Relaxed structures: R-3m KLaO2(0001) on P42/mnm MgF2(100)

8 cells of KLaO2(0001) on 7 of MgF2(100), with [5-1-40] along [02-1]; the film is strained by +3.8% and −1.5% in the plane and −0.6% along its normal. The learned potential PET-MAD placed the film on the substrate, for up to three pairs of terminations. DFT then relaxed up to 6 Å on each side of the interface, with the rest of the substrate held and the rest of the film rigid, and the same atoms of each slab alone.

The interface (112 F, 24 K, 24 La, 56 Mg and 48 O atoms), relaxed in r2SCAN+rVV10:
264
Lattice="3.0267 9.1727 0 -9.08 4.5863 0 0 0 51.84" pbc="T T F"
F -3.028 1.638 6.639
F -0.001 1.638 6.639
F -6.054 6.224 6.639
F -3.028 6.224 6.639
F -0.001 6.224 6.639
F -6.054 10.811 6.639
F -3.028 10.811 6.639
Mg -1.514 2.237 7.621
Mg -7.567 6.823 7.621
Mg -4.541 6.823 7.621
Mg -1.514 6.823 7.621
Mg 1.513 6.823 7.621
Mg -4.541 11.409 7.621
Mg -1.514 11.409 7.621
F -6.054 3.308 8.468
F -3.027 3.308 8.468
F 0 3.308 8.468
F -6.054 7.894 8.468
F -3.027 7.894 8.468
F 0 7.894 8.468
F -6.054 12.48 8.468
F -1.514 0.953 9.081
F -7.567 5.539 9.081
F -4.541 5.539 9.081
F -1.514 5.539 9.081
F 1.513 5.539 9.081
F -4.541 10.126 9.081
F -1.514 10.126 9.081
Mg -0.001 0.003 9.959
Mg -6.054 4.589 9.959
Mg -3.027 4.589 9.959
Mg -0.001 4.589 9.959
Mg -6.054 9.176 9.959
Mg -3.027 9.176 9.959
Mg -0.001 9.176 9.959
F -4.54 3.659 10.847
F -1.514 3.66 10.847
F -7.567 8.246 10.847
F -4.54 8.246 10.847
F -1.514 8.246 10.847
F 1.513 8.246 10.847
F -4.54 12.832 10.847
F 0 1.375 11.368
F -6.053 5.961 11.368
F -3.027 5.961 11.368
F 0 5.961 11.368
F -6.053 10.547 11.368
F -3.027 10.547 11.368
F 0 10.548 11.368
Mg -4.54 2.293 12.268
Mg -1.513 2.293 12.268
Mg -7.567 6.88 12.268
Mg -4.54 6.88 12.268
Mg -1.513 6.88 12.268
Mg 1.513 6.88 12.268
Mg -4.54 11.466 12.268
F -6.053 3.198 13.173
F -3.027 3.198 13.173
F 0 3.198 13.173
F -6.053 7.784 13.173
F -3.027 7.784 13.173
F 0 7.784 13.173
F -6.053 12.371 13.173
F -1.513 0.905 13.657
F -7.567 5.491 13.657
F -4.54 5.491 13.657
F -1.513 5.491 13.657
F 1.513 5.491 13.657
F -4.54 10.078 13.657
F -1.513 10.078 13.657
Mg 0 0 14.562
Mg -6.053 4.586 14.562
Mg -3.027 4.586 14.562
Mg 0 4.586 14.562
Mg -6.053 9.173 14.562
Mg -3.027 9.173 14.562
Mg 0 9.173 14.562
F -4.54 3.682 15.466
F -1.513 3.682 15.466
F -7.567 8.268 15.466
F -4.54 8.268 15.466
F -1.513 8.268 15.466
F 1.513 8.268 15.466
F -4.54 12.854 15.466
F 0 1.388 15.95
F -6.053 5.975 15.95
F -3.027 5.975 15.95
F 0 5.975 15.95
F -6.053 10.561 15.95
F -3.027 10.561 15.95
F 0 10.561 15.95
Mg -4.54 2.293 16.855
Mg -1.513 2.293 16.855
Mg -7.567 6.88 16.855
Mg -4.54 6.88 16.855
Mg -1.513 6.88 16.855
Mg 1.513 6.88 16.855
Mg -4.54 11.466 16.855
F -6.053 3.198 17.759
F -3.027 3.198 17.759
F 0 3.198 17.759
F -6.053 7.784 17.759
F -3.027 7.784 17.759
F 0 7.784 17.759
F -6.053 12.371 17.759
F -1.513 0.905 18.243
F -7.567 5.491 18.243
F -4.54 5.491 18.243
F -1.513 5.491 18.243
F 1.513 5.491 18.243
F -4.54 10.078 18.243
F -1.513 10.078 18.243
Mg 0 0 19.148
Mg -6.053 4.586 19.148
Mg -3.027 4.586 19.148
Mg 0 4.586 19.148
Mg -6.053 9.173 19.148
Mg -3.027 9.173 19.148
Mg 0 9.173 19.148
F -4.54 3.665 20.044
F -7.567 8.255 20.05
F -4.538 8.251 20.049
F 1.515 8.251 20.046
F -1.511 3.669 20.051
F -1.516 8.256 20.058
F -4.541 12.844 20.055
F 0.001 1.372 20.576
F -6.053 5.958 20.572
F -3.021 5.954 20.584
F -0.007 5.958 20.573
F -6.049 10.54 20.58
F -3.033 10.547 20.569
F 0.004 10.541 20.573
Mg -1.509 2.304 21.473
Mg -7.566 6.883 21.471
Mg -4.538 6.885 21.47
Mg -1.513 6.885 21.488
Mg 1.511 6.879 21.463
Mg -4.538 11.479 21.48
Mg -1.516 11.463 21.461
F -6.042 3.247 22.348
F -3.037 3.245 22.331
F -6.053 7.833 22.338
F 0.008 7.831 22.343
F 0.01 3.244 22.362
F -3.031 7.826 22.373
F -6.065 12.417 22.355
F -1.514 1.004 22.94
F -4.545 5.584 22.938
F 1.497 5.592 22.945
F -7.56 5.609 22.969
F -1.497 5.6 22.987
F -4.527 10.183 22.955
F -1.521 10.19 22.957
Mg -6.057 4.521 23.816
Mg -3.019 4.538 23.772
Mg -6.053 9.148 23.758
Mg -0.004 9.125 23.781
Mg -6.048 13.723 23.807
Mg 0.001 4.504 23.858
Mg -3.029 9.114 23.852
F -1.544 3.802 24.716
F -7.575 3.857 24.729
F -4.516 4.01 24.832
F -4.581 8.515 24.791
F -1.491 8.504 24.767
F -7.52 8.577 24.823
F 1.508 8.58 24.82
K -2.808 1.804 27.391
K -4.36 5.168 27.425
K 1.709 7.507 27.389
K -5.888 8.592 27.382
O -4.618 3.062 28.92
O 1.418 5.361 28.903
O -6.144 6.495 28.909
O -0.085 8.815 28.905
O -1.083 2.441 29.133
O -2.598 5.873 29.143
O -4.113 9.312 29.123
O -5.622 12.761 29.136
La -0.504 6.65 30.044
La -2.017 10.086 30.041
La 1.004 3.211 30.051
La -6.565 4.355 30.062
La -2.747 3.789 30.32
La -4.26 7.23 30.302
La 1.79 9.521 30.304
La -5.774 10.665 30.29
O -0.657 4.573 31.315
O -8.228 5.719 31.317
O -2.174 8.01 31.309
O -3.691 11.446 31.312
O -3.069 1.656 31.413
O -4.584 5.1 31.414
O 1.468 7.388 31.403
O -6.097 8.536 31.403
K -1.007 2.458 33.236
K -4.791 3.031 33.236
K 1.262 5.324 33.236
K -2.521 5.898 33.236
K -6.304 6.471 33.236
K -0.251 8.764 33.236
K -4.034 9.338 33.236
K -5.547 12.777 33.236
O 1.009 3.227 35.117
O -2.775 3.801 35.117
O -6.558 4.374 35.117
O -0.505 6.667 35.117
O -4.288 7.24 35.117
O 1.765 9.533 35.117
O -2.018 10.107 35.117
O -5.801 10.68 35.117
La -3.026 1.694 36.299
La -0.756 4.561 36.299
La -4.539 5.134 36.299
La -8.322 5.707 36.299
La 1.514 7.427 36.299
La -2.269 8.001 36.299
La -6.052 8.574 36.299
La -3.782 11.44 36.299
O -1.007 2.455 37.481
O -4.791 3.028 37.481
O 1.263 5.322 37.481
O -2.521 5.895 37.481
O -6.304 6.468 37.481
O -0.251 8.761 37.481
O -4.034 9.335 37.481
O -5.547 12.774 37.481
K 1.01 3.223 39.362
K -2.773 3.796 39.362
K -6.556 4.369 39.362
K -0.503 6.662 39.362
K -4.286 7.236 39.362
K 1.767 9.529 39.362
K -2.016 10.102 39.362
K -5.8 10.675 39.362
O -2.989 1.722 41.189
O -4.502 5.162 41.189
O 1.552 7.455 41.189
O -6.015 8.602 41.189
O -0.832 4.547 41.263
O -8.399 5.694 41.263
O -2.345 7.987 41.263
O -3.859 11.427 41.263
La -4.817 3.037 42.311
La 1.236 5.33 42.311
La -6.33 6.476 42.311
La -0.277 8.77 42.311
La -1.003 2.465 42.535
La -2.517 5.904 42.535
La -4.03 9.344 42.535
La -5.543 12.784 42.535
O 1.069 3.239 43.475
O -6.497 4.385 43.475
O -0.444 6.678 43.475
O -1.958 10.118 43.475
O -2.912 3.765 43.668
O -4.426 7.205 43.668
O 1.628 9.498 43.668
O -5.939 10.645 43.668
K -3.206 1.633 45.218
K -4.72 5.073 45.218
K 1.334 7.366 45.218
K -6.233 8.513 45.218

The strained slab of R-3m KLaO2(0001) alone (24 K, 24 La and 48 O atoms), relaxed in r2SCAN+rVV10:
96
Lattice="3.0267 9.1727 0 -9.08 4.5863 0 0 0 32" pbc="T T F"
K -2.831 1.74 7.117
K -4.346 5.179 7.118
K 1.708 7.474 7.118
K -5.858 8.619 7.117
O -4.616 3.05 8.595
O 1.438 5.343 8.595
O -6.129 6.49 8.596
O -0.076 8.784 8.596
O -1.077 2.424 8.828
O -2.591 5.864 8.828
O -4.104 9.303 8.828
O -5.617 12.743 8.828
La 1.01 3.197 9.753
La -6.558 4.343 9.754
La -0.504 6.636 9.754
La -2.017 10.076 9.753
La -2.742 3.775 10.006
La -4.255 7.214 10.006
La 1.798 9.508 10.007
La -5.769 10.654 10.006
O -0.653 4.555 11.013
O -8.22 5.701 11.013
O -2.166 7.994 11.013
O -3.68 11.434 11.013
O -3.067 1.638 11.105
O -4.58 5.077 11.105
O 1.473 7.37 11.105
O -6.093 8.517 11.105
K -1.003 2.442 12.938
K -4.786 3.015 12.938
K 1.267 5.308 12.938
K -2.516 5.881 12.938
K -6.299 6.455 12.938
K -0.246 8.748 12.938
K -4.029 9.321 12.938
K -5.543 12.761 12.938
O 1.013 3.211 14.819
O -2.77 3.784 14.819
O -6.553 4.357 14.819
O -0.5 6.651 14.819
O -4.283 7.224 14.819
O 1.77 9.517 14.819
O -2.013 10.09 14.819
O -5.797 10.664 14.819
La -3.021 1.678 16.001
La -0.751 4.545 16.001
La -4.534 5.118 16.001
La -8.317 5.691 16.001
La 1.519 7.411 16.001
La -2.264 7.984 16.001
La -6.047 8.557 16.001
La -3.777 11.424 16.001
O -1.003 2.439 17.183
O -4.786 3.012 17.183
O 1.267 5.305 17.183
O -2.516 5.879 17.183
O -6.299 6.452 17.183
O -0.246 8.745 17.183
O -4.029 9.318 17.183
O -5.543 12.758 17.183
K 1.015 3.206 19.064
K -2.768 3.779 19.064
K -6.552 4.353 19.064
K -0.498 6.646 19.064
K -4.282 7.219 19.064
K 1.772 9.512 19.064
K -2.012 10.086 19.064
K -5.795 10.659 19.064
O -2.984 1.706 20.892
O -4.497 5.146 20.892
O 1.556 7.439 20.892
O -6.01 8.586 20.892
O -0.827 4.531 20.965
O -8.394 5.678 20.965
O -2.34 7.971 20.965
O -3.854 11.411 20.965
La -4.812 3.02 22.014
La 1.241 5.314 22.014
La -6.326 6.46 22.014
La -0.272 8.753 22.014
La -0.999 2.449 22.238
La -2.512 5.888 22.238
La -4.025 9.328 22.238
La -5.539 12.768 22.238
O -6.493 4.369 23.177
O -0.439 6.662 23.177
O -8.006 7.809 23.177
O -1.953 10.102 23.177
O -2.908 3.749 23.371
O -4.421 7.189 23.371
O 1.632 9.482 23.371
O -5.934 10.629 23.371
K -3.202 1.617 24.92
K -4.715 5.057 24.92
K 1.338 7.35 24.92
K -6.228 8.496 24.92
